Relaxed crystal structures

Cs2BiTaO6 (Fm-3m), relaxed in r2SCAN:
{"group": "Fm-3m", "cell": {"a": 8.408}, "sites": [["Cs", "8c", 0.25, 0.25, 0.25], ["Bi", "4a", 0, 0, 0], ["Ta", "4b", 0.5, 0.5, 0.5], ["O", "24e", 0.26, 0, 0]]}

Ba2LaBiO6 (I4/m), relaxed in r2SCAN:
{"group": "I4/m", "cell": {"a": 6.189, "c": 8.898}, "sites": [["Ba", "4d", 0, 0.5, 0.25], ["La", "2a", 0, 0, 0], ["Bi", "2b", 0, 0, 0.5], ["O", "4e", 0, 0, 0.2633], ["O", "8h", 0.3198, 0.2107, 0]]}

CsLa2BiO6 (F-43m), relaxed in r2SCAN:
{"group": "F-43m", "cell": {"a": 8.813}, "sites": [["Cs", "4c", 0.25, 0.25, 0.25], ["La", "4d", 0.75, 0.75, 0.75], ["La", "4a", 0, 0, 0], ["Bi", "4b", 0.5, 0.5, 0.5], ["O", "24f", 0.2637, 0, 0]]}
